Relaxed structures: amorphous In20Ge15As12Te53

A learned potential made each cell by melting and quenching, and DFT then relaxed it at 0 K.

A cell of the glass, with its volume free (12 As, 15 Ge, 20 In and 53 Te atoms), relaxed in r2SCAN+rVV10:
100
Lattice="14.8886 0 0 0 14.8886 0 0 0 14.8886" pbc="T T T"
Te 4.948 9.215 0.145
In 4.488 3.986 0.336
Te 14.54 13.74 0.312
In 12.384 3.147 0.615
Te 7.533 12.867 0.622
Ge 12.374 7.244 0.916
In 7.648 10.127 1.131
Te 3.296 6.349 1.392
Te 10.367 1.326 1.529
Te 14.244 9.158 1.466
Te 6.036 2.027 1.797
Te 7.624 6.194 1.982
As 0.868 5.591 2.143
Te 3.661 13.809 2.239
As 1.507 3.208 2.408
Te 14.026 2.242 2.724
Te 10.213 9.917 3.028
In 0.859 13.563 3.069
Te 12.052 5.564 3.422
Ge 4.245 1.155 3.644
In 7.017 3.957 3.591
In 9.789 7.153 3.552
Te 6.133 10.063 3.574
Te 12.668 13.09 3.671
In 13.382 10.355 3.909
Te 1.411 10.944 4.108
In 6.197 7.342 4.432
Te 8.227 13.893 4.45
Te 4.761 4.982 4.892
Te 9.221 3.032 4.976
As 5.873 0.056 5.228
In 8.468 11.026 5.179
Te 0.954 0.579 5.295
Te 2.091 7.643 5.28
As 4.349 13.097 5.892
In 12.884 6.06 6.04
Te 8.556 7.264 6.132
In 13.466 14.056 6.2
Te 13.05 8.928 6.405
Te 4.7 9.129 6.647
Te 0.172 4.439 6.677
Ge 2.042 11.431 6.72
Ge 6.61 1.99 6.936
Ge 8.938 4.758 6.928
Ge 0.809 9.21 6.971
Ge 2.872 14.734 6.991
Te 11.64 1.143 7.076
In 9.44 14.174 7.07
As 2.203 5.9 7.275
Te 10.579 11.668 7.311
Te 3.872 2.357 7.523
Te 7.105 10.318 7.708
Te 11.221 5.044 8.102
Te 14.708 12.428 8.156
In 5.618 12.686 8.209
Te 5.183 5.124 8.471
Te 7.298 0.069 8.792
As 7.482 3.975 8.761
Te 0.45 1.575 8.981
Te 1.31 7.666 9.14
As 1.673 14.099 9.103
In 3.935 9.034 9.371
Te 9.624 8.237 9.716
Ge 12.32 1.428 9.765
Te 3.57 11.786 9.969
As 4.191 1.628 10.095
Te 13.111 9.779 10.297
As 10.08 2.775 10.468
Ge 10.842 11.547 10.635
Ge 4.575 4.086 10.892
Te 12.409 13.824 10.873
In 8.407 5.546 11.048
As 1.928 2.024 11.103
Te 1.921 4.704 11.079
Te 13.187 5.817 11.078
Te 5.526 7.628 11.179
Te 7.787 12.142 11.261
Ge 11.607 7.918 11.395
In 7.738 9.362 11.523
Ge 11.632 3.915 12.02
Te 0.318 10.213 12.179
Te 9.273 1.078 12.27
Te 5.508 0.277 12.977
Te 13.308 2.045 12.95
As 4.59 10.744 12.953
Te 6.412 3.954 13.191
As 1.391 13.653 13.24
In 2.662 7.458 13.307
Ge 6.175 12.661 13.324
Ge 11.545 14.858 13.346
Te 11.002 11.251 13.591
Ge 11.2 8.585 13.782
Te 8.576 8.217 14.018
Te 10.464 4.939 14.125
Te 2.474 11.47 14.323
In 13.674 11.123 14.351
In 3.224 0.121 14.608
Te 1.985 2.707 14.716
In 8.586 2.669 14.667
Te 14.393 5.659 14.761

A cell of the glass, with its volume free (12 As, 15 Ge, 20 In and 53 Te atoms), relaxed in r2SCAN+rVV10:
100
Lattice="14.9476 0 0 0 14.9476 0 0 0 14.9476" pbc="T T T"
In 11.289 2.28 0.148
Te 1.777 4.123 0.127
Te 11.574 14.469 0.361
Te 4.576 0.763 1.047
Te 2.938 7.692 1.174
In 4.271 3.59 1.268
Te 8.796 2.835 1.427
Te 0.364 10.337 1.37
Ge 13.967 0.09 1.484
In 7.751 7.013 1.511
In 1.798 13.395 1.494
In 7.471 0.241 1.573
As 13.065 11.687 1.64
Te 13.625 2.859 1.84
Ge 10.105 9.472 2.094
Te 10.349 6.849 2.482
Te 5.118 11.931 2.495
Te 14.802 6.231 2.796
Te 9.192 13.275 2.827
In 4.351 9.257 2.992
As 1.336 1.125 3.736
Te 12.071 10.412 3.798
Te 4.417 4.558 3.928
In 14.667 9 3.925
Te 6.544 7.766 3.96
Ge 7.385 11.835 4.069
Te 6.503 1.456 4.209
Ge 9.125 2.052 4.215
As 12.591 2.89 4.25
Ge 8.507 9.563 4.169
In 2.255 6.353 4.345
Te 2.121 13.754 4.659
Te 12.979 13.99 4.685
Ge 13.766 4.974 4.938
Te 2.571 9.073 5.141
Ge 14.264 1.295 5.163
In 2.732 2.692 5.363
Te 9.361 4.532 5.511
As 14.877 12.444 5.614
Te 12.142 6.787 5.913
Te 6.356 12.52 6.427
Te 1 4.776 6.495
As 14.36 8.023 6.454
Te 9.197 8.846 6.679
In 6.645 0.501 6.918
Te 9.58 0.578 7.129
Te 5.037 6.49 7.188
In 7.918 6.154 7.505
Ge 14.117 1.617 7.599
Te 4.215 2.006 7.61
Te 13.446 10.123 7.598
Te 12.618 3.722 7.803
Ge 9.915 3.212 7.855
As 12.78 14.532 8.035
In 8.299 11.168 8.08
As 14.801 13.032 8.075
Te 2.059 14.427 8.207
Te 3.196 10.842 8.551
Te 7.16 3.621 9.029
In 4.713 8.527 9.116
Ge 4.562 4.538 9.234
In 0.627 9.937 9.457
Te 10.387 12.223 9.622
In 0.621 1.281 9.791
Te 6.141 14.453 9.796
In 8.948 14.573 9.834
Te 9.943 5.837 9.859
As 12.495 6.628 9.945
Te 1.058 7.16 9.862
Te 6.947 9.973 10.22
Ge 11.605 2.453 10.628
Te 13.034 0.049 10.656
In 4.823 11.974 10.684
Te 11.635 9.006 10.776
Te 5.293 6.643 11.174
Te 1.397 3.458 11.27
Ge 7.838 3.803 11.686
Ge 9.309 7.796 11.818
Te 0.05 11.482 11.771
Te 3.037 14.06 11.897
Te 9.358 1.473 11.973
Te 5.295 2.874 12.174
Ge 12.636 5.751 12.305
As 1.774 7.802 12.294
As 3.3 5.854 12.791
Te 13.047 3.202 12.917
In 13.374 9.568 13.052
In 5.275 0.301 13.191
Te 4.085 10.509 13.164
As 2.156 2.078 13.431
Te 10.607 6.375 13.743
Te 14.557 7.066 13.725
Ge 2.001 12.272 13.651
Te 0.15 0.391 13.927
Te 7.575 13.715 13.865
As 4.734 7.274 14.236
Te 7.978 9.212 14.637
Te 11.467 10.656 14.737
In 6.24 11.386 14.83
Te 6.318 5.154 14.896

A cell of the glass, with its volume free (12 As, 15 Ge, 20 In and 53 Te atoms), relaxed in r2SCAN+rVV10:
100
Lattice="14.8949 0 0 0 14.8949 0 0 0 14.8949" pbc="T T T"
Te 10.372 0.207 0.041
Te 5.77 2.018 0.04
Te 12.281 7.064 0.477
Te 5.152 5.972 0.766
Ge 0.665 0.629 0.872
In 9.468 6.982 0.89
Te 11.46 10.892 0.85
Te 4.281 10.044 1.109
Ge 7.49 12.155 1.137
Ge 3.615 3.3 1.387
Te 8.424 4.37 1.535
Te 1.139 6.299 1.816
Te 13.102 2.93 2.046
Ge 9.329 13.677 1.971
In 1.521 9.168 2.189
Te 5.458 13.485 2.364
Te 2.593 1.091 2.698
In 6.507 1.181 2.655
Te 14.634 13.43 2.658
As 11.236 12.499 2.946
In 10.427 2.971 3.005
As 5.817 7.016 3.084
Ge 12.534 7.176 3.062
Te 7.588 10.542 3.245
Te 1.939 11.904 3.36
Te 10.001 7.838 3.611
As 2.271 4.891 3.65
Te 13.816 9.336 3.675
Ge 7.14 5.047 3.789
Te 9.076 0.631 3.874
In 13.268 4.887 4.151
As 9.902 11.023 4.451
Te 5.7 3.026 4.61
Ge 3.917 6.508 4.624
In 0.621 0.378 4.668
Te 2.829 8.81 5.067
Ge 8.953 6.013 5.247
Te 10.834 4.149 5.632
Te 13.116 1.308 5.746
Te 0.61 5.066 5.836
Te 4.63 12.713 5.913
As 6.481 8.808 6.031
In 0.284 8.013 6.199
In 12.156 10.785 6.238
Te 0.242 11.587 6.396
Te 9.44 12.576 6.596
Te 4.648 5.255 6.841
As 8.548 7.821 6.926
In 6.902 11.364 6.865
Te 2.108 0.717 7.084
Te 12.456 7.934 7.216
As 14.718 2.016 7.736
In 2.514 12.709 7.676
As 4.881 8.9 7.948
Te 7.148 14.839 8.199
Te 8.564 4.101 8.648
Ge 7.626 6.555 8.799
Te 13.698 11.886 8.842
Te 11.332 0.87 9.009
As 5.139 6.712 9.02
Te 1.327 7.887 9.149
As 5.487 1.697 9.16
Te 12.539 4.652 9.35
As 13.924 0.351 9.438
In 13.782 9.173 9.446
Te 2.362 3.657 9.487
Te 6.382 10.39 9.585
Ge 10.295 9.828 9.826
In 0.301 5.372 10.162
In 9.083 14.297 10.19
Te 2.351 11.997 10.425
Ge 7.104 2.987 10.502
Ge 5.06 12.745 10.461
Te 8.949 7.612 10.791
As 0.036 1.823 11.222
In 11.16 2.675 11.253
Te 4.456 0.713 11.425
In 11.799 6.436 11.452
Te 9.151 11.803 11.516
In 1.65 14.56 11.652
Te 12.18 9.208 11.773
In 3.586 3.445 12.006
Te 6.056 4.811 12.026
Te 8.496 1.402 12.111
Te 4.14 8.272 12.34
Te 13.508 12.65 12.306
Te 14.579 6.033 12.817
Te 5.713 12.099 13.024
Te 13.086 1.456 13.082
Te 10.298 4.71 13.154
Ge 3.124 10.602 13.498
In 10.994 12.744 13.548
Te 1.894 3.151 14.21
In 12.943 4.192 14.274
Te 8.077 8.879 14.318
Te 2.002 13.63 14.339
Te 0.448 9.557 14.398
Ge 5.53 8.277 14.498
In 4.789 14.243 14.602
Ge 14.164 11.883 14.852

A cell of the glass, with its volume free (12 As, 15 Ge, 20 In and 53 Te atoms), relaxed in r2SCAN+rVV10:
100
Lattice="14.9265 0 0 0 14.9265 0 0 0 14.9265" pbc="T T T"
As 3.356 13.359 0.154
In 11.484 7.98 0.296
Te 6.694 13.036 0.335
Te 10.987 5.257 0.382
In 6.771 0.862 0.532
Ge 3.52 2.705 0.631
As 1.354 1.465 1.177
Te 2.828 8.521 1.164
Ge 13.229 4.329 1.254
Te 9.125 9.213 1.285
Te 13.673 9.238 1.424
Te 12.654 1.784 1.677
In 2.951 11.279 1.792
As 7.318 5.472 1.967
Te 0.395 12.747 1.979
As 2.446 14.468 2.23
Ge 9.719 13.153 2.281
Te 9.3 0.846 2.555
Te 5.095 1.597 2.734
Te 3.123 4.9 3.056
Ge 5.596 4.141 3.26
Te 14.198 5.381 3.443
Te 11.98 13.063 3.532
In 4.007 7.546 3.6
Te 7.839 11.755 3.607
Te 6.959 7.492 3.66
In 12.534 10.296 3.744
Ge 5.636 13.437 3.809
In 0.718 2.527 4.044
Te 9.766 4.401 4.024
Te 4.298 11.055 4.287
As 7.983 0.628 4.819
Te 0.235 9.253 4.846
In 12.235 4.516 5.29
Te 1.019 14.067 5.328
Ge 8.352 3.005 5.71
As 6.023 3.91 5.688
Te 10.652 9.451 5.805
In 1.857 11.415 5.753
Te 13.092 1.942 6.042
Ge 6.422 6.307 6.065
Te 4.147 7.603 6.414
Te 9.762 14.293 6.354
In 8.656 11.629 6.478
Te 5.403 14.478 6.454
Te 2.525 2.865 6.724
Ge 2.872 0.271 6.783
Te 13.357 12.678 6.85
Te 12.367 6.473 7.282
In 0.208 8.477 7.568
Te 6.328 10.586 7.568
Ge 11.818 10.811 7.805
Te 8.232 6.878 7.875
Te 1.447 5.949 8.044
Te 9.224 3.003 8.179
Te 2.219 10.511 8.42
Ge 5.005 12.692 8.545
Te 13.201 2.509 8.778
Ge 13.956 5.171 8.884
In 9.068 0.246 9.011
In 1.107 2.083 9.031
In 14.841 12.004 9.16
Te 2.318 14.49 9.241
Te 9.888 11.697 9.262
Te 13.272 9.417 9.523
Te 4.655 8.032 10.035
Te 6.496 14.461 10.085
Te 5.907 3.504 10.213
In 6.778 6.187 10.245
In 9.693 8.673 10.458
Te 11.092 5.796 10.836
In 2.52 6.294 10.861
As 13.591 6.051 11.156
Te 14.224 13.838 11.161
Te 1.8 3.464 11.42
In 9.241 3.379 11.562
Te 10.143 14.891 11.672
Te 3.553 12.208 11.855
As 11.899 12.876 11.883
Te 1.114 8.269 12.305
In 3.631 9.477 12.309
Te 12.409 2.25 12.383
In 6.241 12.857 12.444
Ge 14.335 4.067 12.47
Te 7.544 10.308 12.465
Te 8.239 6.473 12.646
Ge 5.452 3.346 12.761
Te 11.481 9.605 12.84
Te 4.367 1.063 13.455
Te 3.922 5.351 13.58
As 0.737 0.462 13.902
Ge 9.535 10.765 14.169
Ge 13.22 0.579 14.321
Te 7.633 3.287 14.342
As 1.08 12.945 14.288
As 12.347 13.155 14.318
Te 5.355 9.336 14.648
Te 0.363 4.917 14.741
In 6.225 6.568 14.657
As 9.883 13.216 14.689

A cell of the glass, with its volume free (12 As, 15 Ge, 20 In and 53 Te atoms), relaxed in r2SCAN+rVV10:
100
Lattice="14.8966 0 0 0 14.8966 0 0 0 14.8966" pbc="T T T"
Ge 8.309 7.421 0.001
Te 3.111 11.283 0.067
In 12.629 12.135 0.138
In 9.184 2.649 0.428
In 6.695 13.097 0.548
Te 2.143 7.351 0.618
Ge 4.773 8.824 0.808
Te 14.121 0.616 0.872
Te 9.495 5.36 1.378
In 12.245 8.512 1.415
Ge 10.989 13.962 1.447
As 13.055 4.261 1.741
Te 14.209 10.477 1.762
Ge 9.05 10.381 2.372
Te 4.722 3.551 2.489
Te 0.689 4.116 2.461
Te 10.606 1.384 2.648
Te 7.169 2.23 2.78
Te 6.289 8.302 2.978
In 1.341 7.984 3.228
Te 6.072 12.781 3.229
Te 2.299 14.226 3.499
In 0.372 1.55 3.595
Te 10.415 8.285 3.584
Te 10.624 12.35 3.592
In 8.292 4.662 3.906
Te 2.487 10.489 3.955
Ge 4.894 0.389 4.247
Te 13.84 7.053 4.33
Te 2.99 6.138 4.71
In 8.313 13.402 4.865
Te 12.889 0.923 5.008
In 4.4 8.613 5.012
Ge 12.493 9.42 5.086
As 6.499 5.838 5.55
Te 10.593 4.746 5.645
Te 14.051 12.113 5.681
Ge 1.551 2.125 6.091
Ge 2.371 13.503 6.055
Te 8.961 0.908 6.153
Te 4.135 2.796 6.239
Te 7.809 11.018 6.335
In 0.73 6.085 6.409
As 1.478 11.189 6.436
As 8.16 7.442 6.506
Te 4.94 13.57 6.603
As 10.352 10.657 6.736
Ge 14.102 14.46 6.9
As 7.155 4.25 7.397
Te 12.524 8.049 7.536
In 11.98 2.649 7.606
As 1.458 0.178 7.656
Te 0.225 3.699 7.733
As 9.255 5.57 7.748
Te 4.484 9.272 7.736
In 5.016 1.062 8.258
Ge 6.643 7.977 8.418
Ge 7.754 0.943 8.51
As 10.249 8.958 8.53
In 10.744 12.554 8.563
Te 1.302 7.458 8.827
Ge 6.365 11.683 8.86
Te 12.595 14.604 9.042
Te 5.879 5.519 9.353
In 14.077 9.588 9.555
Te 1.104 11.631 9.579
Te 9.365 2.608 9.846
Te 8.38 13.548 9.809
Te 12.539 5.223 10.02
Te 7.346 9.548 10.384
Te 11.383 10.476 10.487
As 0.105 5.921 10.687
Te 4.323 13.001 10.822
Te 4.512 1.897 10.916
Te 0.14 1.533 11.124
In 14.848 13.62 11.21
In 7.922 4.624 11.272
Te 3.042 8.609 11.916
Te 14.185 8.06 12.05
Ge 6.041 14.785 11.966
Te 9.367 6.854 12.352
In 9.142 11.857 12.45
Te 12.338 12.977 12.389
In 4.63 10.821 12.476
Ge 2.267 1.735 12.579
In 11.688 5.284 12.733
Te 2.453 4.257 13.212
Te 11.39 2.518 13.337
Te 7.07 2.907 13.344
As 1.433 9.346 13.875
Te 1.079 13.057 14.003
Te 5.783 6.869 14.057
Te 6.826 10.518 14.223
Te 4.918 0.128 14.46
Te 9.064 14.321 14.472
As 13.713 2.91 14.654
In 4.866 4.178 14.667
Ge 2.154 0.479 14.837
Te 10.481 10.151 14.815
Te 13.416 6.25 14.877

A cell of the glass, with its volume free (12 As, 15 Ge, 20 In and 53 Te atoms), relaxed in r2SCAN+rVV10:
100
Lattice="14.8879 0 0 0 14.8879 0 0 0 14.8879" pbc="T T T"
Ge 2.28 7.508 0.161
Ge 13.012 7.516 0.3
In 2.379 11.637 0.316
Te 14.787 13.046 0.393
Ge 4.313 2.36 0.746
As 6.7 2.661 0.729
Te 11.639 9.713 0.753
Te 8.199 13.595 0.915
Te 4.603 8.502 0.999
In 5.76 5.92 1.113
Te 11.463 5.631 1.214
As 3.545 4.525 1.625
Te 7.341 10.323 1.81
Te 12.717 1.267 1.902
Te 0.261 7.671 1.882
In 0.847 0.398 2.027
In 9.048 8.094 2.144
In 13.275 11.433 2.214
Te 3.93 0.453 2.466
In 13.351 4.052 2.593
Te 3.757 11.526 2.903
In 6.731 14.82 3.005
Te 7.588 5.836 3.302
Te 10.731 12.421 3.391
Te 1.273 3.643 3.542
In 10.723 0.403 3.828
Te 8.452 1.983 3.79
Te 3.497 6.977 4.186
Te 10.916 8.3 4.34
Te 14.845 11.087 4.457
As 0.96 14.692 4.735
Ge 0.979 6.176 4.801
As 13.702 13.435 4.791
In 3.863 9.592 5.051
In 3.186 13.168 5.139
Te 12.705 4.958 5.201
Te 6.728 9.961 5.351
Ge 7.321 7.465 5.546
Te 6.125 13.56 5.539
Ge 0.75 2.091 5.613
Ge 10.209 10.718 5.557
Te 4.903 2.953 5.795
Te 11.623 1.018 6.442
Ge 13.445 2.857 6.479
As 9.634 7.402 6.528
Te 9.406 4.775 6.551
Ge 5.797 0.833 7.011
Te 12.565 10.451 6.981
Ge 2.613 2.835 7.061
Te 2.879 11.251 7.106
As 12.64 13.209 7.064
Te 1.991 5.327 7.294
Te 5.696 6.868 7.649
Te 8.039 1.667 8.047
In 7.062 4.391 8.485
Te 12.37 7.261 8.529
Te 1.284 8.571 8.476
Te 14.839 13.597 8.461
Te 4.07 14.734 8.725
Te 9.056 13.019 8.783
In 11.139 4.804 8.936
Te 13.44 3.126 9.046
Ge 14.791 6.261 9.073
In 10.884 10.853 9.249
As 2.825 2.034 9.37
In 6.606 8.596 9.842
In 0.52 10.914 9.751
Ge 3.56 6.16 9.883
Te 9.428 8.415 9.896
Te 4.687 3.653 10.331
Te 5.328 11.065 10.329
Te 10.935 14.657 10.54
Te 8.945 4.577 10.771
In 8.966 1.722 11.024
In 7.593 12.536 11.17
Te 12.901 11.072 11.313
In 14.26 13.667 11.315
Te 1.262 6.325 11.521
Te 1.971 12.633 11.528
Te 5.305 7.108 11.875
Te 6.646 0.32 12.006
Te 12.978 1.059 12.344
As 0.058 4.095 12.275
Te 12.465 5.051 12.335
In 10.622 8.767 12.554
As 13.08 7.544 12.687
In 4.844 9.896 13.066
Te 9.401 11.478 13.09
Te 1.808 9.477 13.332
Te 3.088 1.555 13.453
Te 6.513 4.416 13.695
Te 9.91 2.196 13.954
Ge 7.455 9.835 14.104
Te 4.75 12.582 14.13
Te 8.717 7.425 14.2
As 2.713 5.16 14.291
Ge 11.507 0.062 14.438
Ge 7.733 0.823 14.408
As 0.781 1.789 14.54
As 0.462 4.262 14.723
